Relaxed structures from a DFT study of interstitial Na at the coherent twin boundary on (111) in BN (F-43m)

They can include metastable forms and reference structures, such as a clean host or a free molecule. Learned potentials proposed many of the starting structures, and made any amorphous part.

A guest at one site (B192N192Na, charge +1), relaxed in r2SCAN:
385
Lattice="7.6573 -4.4209 0 0 8.8419 0 0 0 33.382" pbc="T T T"
N 0 0 1.35
N 3.837 -2.216 1.545
N 6.368 -2.183 1.523
N 2.582 -0.003 1.523
N 5.105 0 1.543
N 1.288 2.238 1.523
N 3.819 2.205 1.545
N 6.363 2.186 1.523
N 0 4.431 1.545
N 2.552 4.421 1.543
N 5.074 4.418 1.523
N 1.294 6.607 1.523
B 1.395 -0.806 1.956
B 0 1.612 1.956
B 6.261 3.615 1.956
B 5.104 -2.947 2.067
B 3.852 -0.745 2.071
B 6.376 -0.712 2.071
B 2.552 1.474 2.067
B 5.086 1.457 2.071
B 1.281 3.709 2.071
B 3.805 3.676 2.071
B 0 5.894 2.067
B 2.571 5.878 2.071
Na 0 0 3.093
N 3.851 -0.743 3.647
N 6.374 -0.714 3.647
N 5.088 1.456 3.647
N 1.283 3.707 3.647
N 3.805 3.678 3.647
N 2.569 5.877 3.647
N 5.085 -2.936 3.65
N 1.414 -0.817 3.713
N 2.572 1.485 3.65
N 0 1.633 3.713
N 6.242 3.604 3.713
N 0 5.871 3.65
B 2.619 -1.512 4.204
B 5.11 -1.457 4.178
B 3.841 0.724 4.178
B 6.363 0.733 4.178
B 5.038 2.909 4.204
B 0 3.024 4.204
B 2.547 2.964 4.178
B 3.816 5.145 4.178
B 1.293 5.154 4.178
B 6.272 -3.621 4.272
B 1.385 0.8 4.272
B 0 7.242 4.272
N 5.109 -1.471 5.742
N 3.828 0.731 5.742
N 6.376 0.739 5.742
N 2.548 2.95 5.742
N 1.28 5.16 5.742
N 3.828 5.152 5.742
N 6.366 -3.675 5.77
N 2.574 -1.487 5.761
N 1.291 0.745 5.77
N 5.083 2.934 5.761
N 0 2.973 5.761
N 0 7.35 5.77
B 3.838 -2.216 6.282
B 6.38 -2.191 6.288
B 0 0 6.278
B 2.57 -0.01 6.288
B 5.105 0 6.273
B 1.276 2.23 6.288
B 3.819 2.205 6.282
B 6.364 2.2 6.288
B 0 4.432 6.282
B 2.552 4.421 6.273
B 5.087 4.411 6.288
B 1.293 6.621 6.288
N 3.835 -2.214 7.83
N 6.381 -2.205 7.831
N 0 0 7.823
N 2.556 -0.003 7.831
N 5.105 0 7.826
N 1.275 2.215 7.831
N 3.822 2.206 7.83
N 6.376 2.208 7.831
N 0 4.428 7.83
N 2.552 4.421 7.826
N 5.1 4.418 7.831
N 1.281 6.629 7.831
B 5.105 -2.948 8.363
B 1.279 -0.739 8.36
B 3.832 -0.739 8.362
B 6.381 -0.732 8.362
B 0 1.477 8.36
B 2.551 1.473 8.363
B 5.101 1.471 8.362
B 1.276 3.688 8.362
B 3.825 3.682 8.362
B 6.378 3.682 8.36
B 0 5.895 8.363
B 2.556 5.892 8.362
N 5.106 -2.948 9.924
N 1.276 -0.737 9.921
N 3.83 -0.738 9.923
N 6.381 -0.736 9.923
N 0 1.474 9.921
N 2.551 1.473 9.924
N 5.103 1.473 9.923
N 1.276 3.685 9.923
N 3.827 3.683 9.923
N 6.381 3.684 9.921
N 0 5.896 9.924
N 2.553 5.894 9.923
B 3.829 -2.211 10.453
B 6.381 -2.21 10.452
B 0 0 10.45
B 2.552 -0.001 10.452
B 5.105 0 10.453
B 1.276 2.211 10.452
B 3.828 2.21 10.453
B 6.38 2.21 10.452
B 0 4.422 10.453
B 2.552 4.421 10.453
B 5.104 4.42 10.452
B 1.276 6.631 10.452
N 3.829 -2.211 12.002
N 6.381 -2.211 12.001
N 0 0 12
N 2.552 -0.001 12.001
N 5.105 0 12.002
N 1.276 2.21 12.001
N 3.828 2.21 12.002
N 6.381 2.21 12.001
N 0 4.421 12.002
N 2.552 4.421 12.002
N 5.105 4.42 12.001
N 1.276 6.631 12.001
B 6.381 -3.684 12.526
B 2.552 -1.474 12.526
B 5.105 -1.474 12.526
B 1.276 0.737 12.526
B 3.828 0.737 12.526
B 6.381 0.737 12.526
B 0 2.947 12.526
B 2.552 2.947 12.526
B 5.104 2.947 12.526
B 1.276 5.158 12.526
B 3.828 5.157 12.526
B 0 7.368 12.526
N 6.381 -3.684 14.079
N 2.552 -1.474 14.079
N 5.105 -1.474 14.079
N 1.276 0.737 14.079
N 3.828 0.737 14.079
N 6.381 0.737 14.079
N 0 2.947 14.079
N 2.552 2.947 14.079
N 5.105 2.947 14.079
N 1.276 5.158 14.079
N 3.828 5.157 14.079
N 0 7.368 14.079
B 5.105 -2.948 14.602
B 1.276 -0.737 14.602
B 3.828 -0.737 14.602
B 6.381 -0.737 14.602
B 0 1.473 14.602
B 2.552 1.473 14.602
B 5.105 1.473 14.602
B 1.276 3.684 14.602
B 3.828 3.684 14.602
B 6.381 3.684 14.602
B 0 5.894 14.602
B 2.552 5.894 14.602
N 5.105 -2.948 16.157
N 1.276 -0.737 16.157
N 3.828 -0.737 16.157
N 6.381 -0.737 16.157
N 0 1.473 16.157
N 2.552 1.473 16.157
N 5.105 1.473 16.157
N 1.276 3.684 16.157
N 3.828 3.684 16.157
N 6.381 3.684 16.157
N 0 5.894 16.157
N 2.552 5.894 16.157
B 3.828 -2.211 16.678
B 6.381 -2.211 16.678
B 0 0 16.678
B 2.552 0 16.678
B 5.105 0 16.678
B 1.276 2.21 16.678
B 3.828 2.21 16.678
B 6.381 2.21 16.678
B 0 4.421 16.678
B 2.552 4.421 16.678
B 5.105 4.421 16.678
B 1.276 6.631 16.678
N 3.828 -2.211 18.235
N 6.381 -2.211 18.235
N 0 0 18.235
N 2.552 0 18.235
N 5.105 0 18.235
N 1.276 2.21 18.235
N 3.828 2.21 18.235
N 6.381 2.21 18.235
N 0 4.421 18.235
N 2.552 4.421 18.235
N 5.105 4.421 18.235
N 1.276 6.631 18.235
B 6.381 -3.684 18.754
B 2.552 -1.474 18.754
B 5.105 -1.474 18.754
B 1.276 0.737 18.754
B 3.828 0.737 18.754
B 6.381 0.737 18.754
B 0 2.947 18.754
B 2.552 2.947 18.754
B 5.105 2.947 18.754
B 1.276 5.158 18.754
B 3.828 5.158 18.754
B 0 7.368 18.754
N 6.381 -3.684 20.314
N 2.552 -1.474 20.314
N 5.105 -1.474 20.314
N 1.276 0.737 20.314
N 3.828 0.737 20.314
N 6.381 0.737 20.314
N 0 2.947 20.314
N 2.552 2.947 20.314
N 5.105 2.947 20.314
N 1.276 5.158 20.314
N 3.828 5.158 20.314
N 0 7.368 20.314
B 5.105 -2.947 20.831
B 1.276 -0.737 20.831
B 3.828 -0.737 20.831
B 6.381 -0.737 20.831
B 0 1.473 20.831
B 2.552 1.473 20.831
B 5.105 1.473 20.831
B 1.276 3.684 20.831
B 3.828 3.684 20.831
B 6.381 3.684 20.831
B 0 5.894 20.831
B 2.552 5.894 20.831
N 5.105 -2.947 22.393
N 1.276 -0.737 22.393
N 3.828 -0.737 22.393
N 6.381 -0.737 22.393
N 0 1.473 22.393
N 2.552 1.473 22.393
N 5.105 1.473 22.393
N 1.276 3.684 22.393
N 3.828 3.684 22.393
N 6.381 3.684 22.393
N 0 5.894 22.393
N 2.552 5.894 22.393
B 3.828 -2.211 22.908
B 6.381 -2.211 22.908
B 0 0 22.908
B 2.552 0 22.908
B 5.105 0 22.908
B 1.276 2.21 22.908
B 3.828 2.21 22.908
B 6.381 2.21 22.908
B 0 4.421 22.908
B 2.552 4.421 22.908
B 5.105 4.421 22.908
B 1.276 6.631 22.908
N 3.828 -2.211 24.472
N 6.381 -2.211 24.472
N 0 0 24.472
N 2.552 0 24.472
N 5.105 0 24.472
N 1.276 2.21 24.472
N 3.828 2.21 24.472
N 6.381 2.21 24.472
N 0 4.421 24.472
N 2.552 4.421 24.472
N 5.105 4.421 24.472
N 1.276 6.631 24.472
B 6.381 -3.684 24.99
B 2.552 -1.474 24.99
B 5.104 -1.474 24.99
B 1.276 0.737 24.99
B 3.828 0.737 24.99
B 6.381 0.737 24.99
B 0 2.947 24.99
B 2.552 2.947 24.99
B 5.105 2.947 24.99
B 1.276 5.157 24.99
B 3.828 5.158 24.99
B 0 7.368 24.99
N 6.381 -3.684 26.569
N 2.552 -1.474 26.569
N 5.104 -1.474 26.569
N 1.276 0.737 26.569
N 3.829 0.737 26.569
N 6.381 0.736 26.569
N 0 2.947 26.569
N 2.552 2.947 26.569
N 5.105 2.947 26.569
N 1.276 5.157 26.569
N 3.828 5.158 26.569
N 0 7.368 26.569
B 3.828 -2.21 27.084
B 6.38 -2.211 27.084
B 0 0 27.084
B 2.552 0 27.084
B 5.105 0 27.085
B 1.276 2.21 27.084
B 3.829 2.211 27.084
B 6.381 2.21 27.084
B 0 4.42 27.084
B 2.552 4.421 27.085
B 5.104 4.421 27.084
B 1.276 6.631 27.084
N 3.827 -2.21 28.651
N 6.38 -2.21 28.651
N 0 0 28.652
N 2.553 0 28.651
N 5.105 0 28.653
N 1.277 2.211 28.651
N 3.83 2.211 28.651
N 6.381 2.209 28.651
N 0 4.419 28.651
N 2.552 4.421 28.653
N 5.104 4.421 28.651
N 1.276 6.63 28.651
B 5.102 -2.946 29.161
B 1.277 -0.737 29.162
B 3.828 -0.736 29.163
B 6.38 -0.738 29.163
B 0 1.474 29.162
B 2.555 1.475 29.161
B 5.106 1.474 29.163
B 1.276 3.683 29.163
B 3.829 3.685 29.163
B 6.38 3.684 29.162
B 0 5.891 29.161
B 2.551 5.895 29.163
N 5.099 -2.944 30.73
N 1.278 -0.738 30.731
N 3.828 -0.735 30.736
N 6.38 -0.738 30.736
N 0 1.476 30.731
N 2.558 1.477 30.73
N 5.106 1.473 30.736
N 1.277 3.683 30.736
N 3.829 3.686 30.736
N 6.379 3.683 30.731
N 0 5.888 30.73
N 2.55 5.894 30.736
B 6.373 -3.68 31.234
B 2.553 -1.474 31.245
B 5.101 -1.472 31.245
B 1.284 0.741 31.234
B 3.832 0.739 31.245
B 6.381 0.733 31.245
B 0 2.948 31.245
B 2.556 2.949 31.245
B 5.104 2.947 31.245
B 1.276 5.154 31.245
B 3.825 5.16 31.245
B 0 7.359 31.234
N 6.367 -3.676 32.796
N 2.554 -1.475 32.823
N 5.1 -1.471 32.823
N 1.289 0.744 32.796
N 3.833 0.739 32.823
N 6.38 0.731 32.823
N 0 2.95 32.823
N 5.102 2.946 32.823
N 2.557 2.95 32.823
N 1.276 5.152 32.823
N 3.823 5.16 32.823
N 0 7.353 32.796
B 3.83 -2.211 33.342
B 6.372 -2.202 33.319
B 0 0 33.252
B 2.564 0.004 33.319
B 5.105 0 33.341
B 1.285 2.219 33.319
B 3.827 2.21 33.342
B 6.378 2.198 33.319
B 0 4.422 33.342
B 2.552 4.421 33.341
B 5.093 4.424 33.319
B 1.279 6.619 33.319

A guest at one site (B192N192Na, charge +1), relaxed in r2SCAN:
385
Lattice="7.6573 -4.4209 0 0 8.8419 0 0 0 33.382" pbc="T T T"
Na 2.552 1.473 0.526
N 6.367 -2.207 1.558
N 2.552 -0.084 1.621
N 0.004 0.002 1.558
N 5.101 0.002 1.558
N 7.647 0.01 1.558
N 6.395 2.214 1.558
N 1.203 2.252 1.621
N 3.901 2.252 1.621
N 2.552 4.416 1.558
N 5.115 4.431 1.558
N 1.272 6.617 1.558
N 3.832 6.617 1.558
B 5.105 -2.948 2.091
B 7.627 -2.944 2.108
B 3.841 -0.765 2.109
B 6.375 -0.734 2.089
B 5.135 1.477 2.109
B 1.258 3.708 2.108
B 3.847 3.708 2.108
B 6.387 3.687 2.09
B 0 5.894 2.091
B 2.552 5.888 2.09
B 1.264 8.077 2.109
B 2.552 1.473 2.312
N 7.648 -2.952 3.664
N 5.105 -2.948 3.652
N 3.837 -0.743 3.664
N 6.382 -0.738 3.65
N 2.552 1.473 3.742
N 5.114 1.469 3.664
N 1.275 3.694 3.664
N 3.829 3.693 3.664
N 6.38 3.683 3.65
N 0 5.894 3.652
N 2.552 5.896 3.65
N 1.268 8.099 3.664
B 5.111 -1.478 4.187
B 7.654 -1.472 4.187
B 1.251 0.722 4.215
B 3.854 0.722 4.215
B 6.387 0.733 4.187
B 5.108 2.949 4.187
B 7.651 2.943 4.187
B 2.552 2.976 4.215
B 1.276 5.164 4.187
B 3.829 5.164 4.187
B 6.375 5.154 4.187
B 2.552 7.364 4.187
N 2.552 -1.474 5.738
N 5.108 -1.476 5.739
N 6.384 0.734 5.739
N 0 2.947 5.738
N 5.105 2.947 5.738
N 7.654 2.945 5.739
N 1.276 5.161 5.739
N 3.828 5.161 5.739
N 6.378 5.155 5.739
N 1.269 0.732 5.75
N 3.836 0.732 5.75
N 2.552 2.955 5.75
B 3.83 -2.21 6.267
B 6.381 -2.212 6.267
B 2.552 -0.004 6.272
B 5.111 -0.004 6.272
B 1.273 2.212 6.272
B 3.832 2.212 6.272
B 6.381 2.209 6.267
B 0.001 4.421 6.267
B 2.552 4.428 6.272
B 5.103 4.421 6.267
B 7.651 4.417 6.272
B 1.275 6.632 6.267
N 3.829 -2.21 7.817
N 6.382 -2.212 7.817
N 2.552 -0.001 7.819
N 5.107 -0.002 7.82
N 1.276 2.21 7.819
N 3.829 2.21 7.819
N 6.38 2.209 7.817
N 0.001 4.421 7.817
N 2.552 4.424 7.82
N 5.104 4.421 7.817
N 7.655 4.419 7.82
N 1.276 6.632 7.817
B 5.105 -2.948 8.348
B 7.656 -2.948 8.349
B 3.83 -0.738 8.349
B 6.382 -0.738 8.349
B 2.552 1.473 8.349
B 5.106 1.473 8.349
B 1.276 3.685 8.349
B 3.829 3.685 8.349
B 6.38 3.683 8.349
B 0 5.894 8.348
B 2.552 5.896 8.349
B 1.275 8.104 8.349
N 5.105 -2.948 9.912
N 1.276 -0.737 9.913
N 3.829 -0.737 9.913
N 6.382 -0.738 9.913
N 0 1.473 9.913
N 2.552 1.473 9.912
N 5.105 1.473 9.913
N 1.276 3.684 9.913
N 3.829 3.684 9.913
N 6.38 3.683 9.913
N 0 5.894 9.912
N 2.552 5.895 9.913
B 3.829 -2.211 10.44
B 6.381 -2.211 10.44
B 0 -0.001 10.44
B 2.552 0 10.44
B 5.105 -0.001 10.44
B 1.276 2.21 10.44
B 3.829 2.21 10.44
B 6.381 2.21 10.44
B 0 4.421 10.44
B 2.552 4.421 10.44
B 5.105 4.421 10.44
B 1.276 6.631 10.44
N 3.829 -2.211 11.993
N 6.381 -2.211 11.993
N 0 0 11.993
N 2.552 0 11.993
N 5.105 0 11.993
N 1.276 2.21 11.993
N 3.829 2.21 11.993
N 6.381 2.21 11.993
N 0 4.421 11.993
N 2.552 4.421 11.993
N 5.105 4.421 11.993
N 1.276 6.631 11.993
B 6.381 -3.684 12.516
B 2.552 -1.474 12.516
B 5.105 -1.474 12.516
B 1.276 0.736 12.515
B 3.829 0.736 12.515
B 6.381 0.736 12.516
B 0 2.947 12.516
B 2.552 2.947 12.515
B 5.105 2.947 12.516
B 1.276 5.157 12.516
B 3.829 5.157 12.516
B 0 7.368 12.516
N 6.381 -3.684 14.071
N 2.552 -1.474 14.071
N 5.105 -1.474 14.071
N 1.276 0.737 14.071
N 3.829 0.737 14.071
N 6.381 0.737 14.071
N 0 2.947 14.071
N 2.552 2.947 14.071
N 5.105 2.947 14.071
N 1.276 5.157 14.071
N 3.829 5.157 14.071
N 0 7.368 14.071
B 5.105 -2.948 14.592
B 1.276 -0.737 14.592
B 3.829 -0.737 14.592
B 6.381 -0.737 14.592
B 0 1.473 14.592
B 2.552 1.473 14.592
B 5.105 1.473 14.592
B 1.276 3.684 14.592
B 3.829 3.684 14.592
B 6.381 3.684 14.592
B 0 5.894 14.592
B 2.552 5.894 14.592
N 5.105 -2.948 16.15
N 1.276 -0.737 16.15
N 3.829 -0.737 16.15
N 6.381 -0.737 16.15
N 0 1.473 16.15
N 2.552 1.473 16.15
N 5.105 1.473 16.15
N 1.276 3.684 16.15
N 3.829 3.684 16.15
N 6.381 3.684 16.15
N 0 5.894 16.15
N 2.552 5.894 16.15
B 3.829 -2.211 16.67
B 6.381 -2.211 16.67
B 0 0 16.67
B 2.552 0 16.67
B 5.105 0 16.67
B 1.276 2.21 16.67
B 3.829 2.21 16.67
B 6.381 2.21 16.67
B 0 4.421 16.67
B 2.552 4.421 16.67
B 5.105 4.421 16.67
B 1.276 6.631 16.67
N 3.829 -2.211 18.23
N 6.381 -2.211 18.23
N 0 0 18.23
N 2.552 0 18.23
N 5.105 0 18.23
N 1.276 2.21 18.23
N 3.829 2.21 18.23
N 6.381 2.21 18.23
N 0 4.421 18.23
N 2.552 4.421 18.23
N 5.105 4.421 18.23
N 1.276 6.631 18.23
B 6.381 -3.684 18.747
B 2.552 -1.474 18.747
B 5.105 -1.474 18.747
B 1.276 0.737 18.747
B 3.829 0.737 18.747
B 6.381 0.737 18.747
B 0 2.947 18.747
B 2.552 2.947 18.747
B 5.105 2.947 18.747
B 1.276 5.157 18.747
B 3.829 5.157 18.747
B 0 7.368 18.747
N 6.381 -3.684 20.31
N 2.552 -1.474 20.31
N 5.105 -1.474 20.31
N 1.276 0.737 20.31
N 3.829 0.737 20.31
N 6.381 0.737 20.31
N 0 2.947 20.31
N 2.552 2.947 20.31
N 5.105 2.947 20.31
N 1.276 5.157 20.31
N 3.829 5.157 20.31
N 0 7.368 20.31
B 5.105 -2.948 20.826
B 1.276 -0.737 20.826
B 3.829 -0.737 20.826
B 6.381 -0.737 20.826
B 0 1.473 20.826
B 2.552 1.473 20.826
B 5.105 1.473 20.826
B 1.276 3.684 20.826
B 3.829 3.684 20.826
B 6.381 3.684 20.826
B 0 5.894 20.826
B 2.552 5.894 20.826
N 5.105 -2.948 22.391
N 1.276 -0.737 22.391
N 3.829 -0.737 22.391
N 6.381 -0.737 22.391
N 0 1.473 22.391
N 2.552 1.473 22.391
N 5.105 1.473 22.391
N 1.276 3.684 22.391
N 3.829 3.684 22.391
N 6.381 3.684 22.391
N 0 5.894 22.391
N 2.552 5.894 22.391
B 3.829 -2.211 22.904
B 6.381 -2.211 22.904
B 0 0 22.904
B 2.552 0 22.904
B 5.105 0 22.904
B 1.276 2.21 22.904
B 3.829 2.21 22.904
B 6.381 2.21 22.904
B 0 4.421 22.904
B 2.552 4.421 22.904
B 5.105 4.421 22.904
B 1.276 6.631 22.904
N 3.829 -2.211 24.471
N 6.381 -2.211 24.471
N 0 0 24.471
N 2.552 0 24.471
N 5.105 0 24.471
N 1.276 2.21 24.471
N 3.829 2.21 24.471
N 6.381 2.21 24.471
N 0 4.421 24.471
N 2.552 4.421 24.471
N 5.105 4.421 24.471
N 1.276 6.631 24.471
B 6.381 -3.684 24.988
B 2.552 -1.474 24.988
B 5.105 -1.474 24.988
B 1.276 0.737 24.988
B 3.828 0.737 24.988
B 6.381 0.737 24.988
B 0 2.947 24.988
B 2.552 2.947 24.988
B 5.105 2.947 24.988
B 1.276 5.157 24.988
B 3.829 5.157 24.988
B 0 7.368 24.988
N 6.381 -3.684 26.57
N 2.552 -1.474 26.571
N 5.104 -1.474 26.57
N 1.277 0.737 26.571
N 3.828 0.737 26.57
N 6.381 0.737 26.57
N 0 2.947 26.571
N 2.552 2.947 26.57
N 5.105 2.947 26.571
N 1.276 5.157 26.57
N 3.829 5.157 26.57
N 0.001 7.368 26.57
B 6.38 -2.21 27.083
B 0.001 0 27.083
B 2.552 0 27.084
B 5.104 0 27.083
B 7.656 0 27.083
B 1.276 2.21 27.084
B 3.829 2.21 27.084
B 6.382 2.211 27.083
B 2.552 4.42 27.083
B 5.106 4.421 27.083
B 1.276 6.63 27.083
B 3.829 6.63 27.083
N 6.378 -2.209 28.654
N 0.002 0.001 28.653
N 2.552 -0.001 28.656
N 5.103 0.001 28.653
N 7.654 0.001 28.654
N 1.275 2.211 28.656
N 3.829 2.211 28.656
N 6.384 2.212 28.654
N 2.552 4.418 28.653
N 5.108 4.422 28.654
N 1.276 6.628 28.654
N 3.828 6.628 28.654
B 5.105 -2.948 29.167
B 7.654 -2.945 29.162
B 3.828 -0.741 29.162
B 6.375 -0.734 29.163
B 2.552 1.473 29.168
B 5.108 1.476 29.162
B 1.272 3.686 29.162
B 3.832 3.686 29.162
B 6.387 3.687 29.163
B 0 5.894 29.167
B 2.552 5.888 29.163
B 1.276 8.1 29.162
N 5.105 -2.948 30.746
N 7.649 -2.942 30.735
N 3.828 -0.747 30.735
N 6.371 -0.731 30.737
N 2.552 1.473 30.747
N 5.113 1.479 30.735
N 1.267 3.688 30.735
N 3.838 3.688 30.735
N 6.391 3.69 30.737
N 0 5.894 30.746
N 2.552 5.883 30.737
N 1.277 8.095 30.735
B 7.637 -1.462 31.228
B 1.261 0.727 31.234
B 3.844 0.727 31.234
B 2.552 2.965 31.234
B 5.125 2.959 31.228
B 2.552 7.344 31.228
B 6.379 -3.68 31.259
B 5.102 -1.478 31.259
B 6.383 0.741 31.259
B 1.271 5.157 31.259
B 3.834 5.157 31.259
B 0.003 7.364 31.259
N 6.377 -3.675 32.842
N 5.099 -1.483 32.842
N 7.588 -1.434 32.813
N 1.21 0.699 32.783
N 3.894 0.699 32.783
N 6.385 0.746 32.842
N 2.552 3.023 32.783
N 5.174 2.987 32.813
N 1.266 5.156 32.842
N 3.839 5.156 32.842
N 2.552 7.288 32.813
N 0.006 7.359 32.842
B 2.552 -0.201 33.287
B 1.102 2.311 33.287
B 4.002 2.311 33.287
B 6.348 -2.212 33.371
B 5.128 -0.013 33.363
B 7.642 0.029 33.371
B 6.414 2.209 33.371
B 2.552 4.447 33.363
B 5.12 4.45 33.371
B 7.634 4.407 33.363
B 1.259 6.603 33.371
B 3.846 6.603 33.371
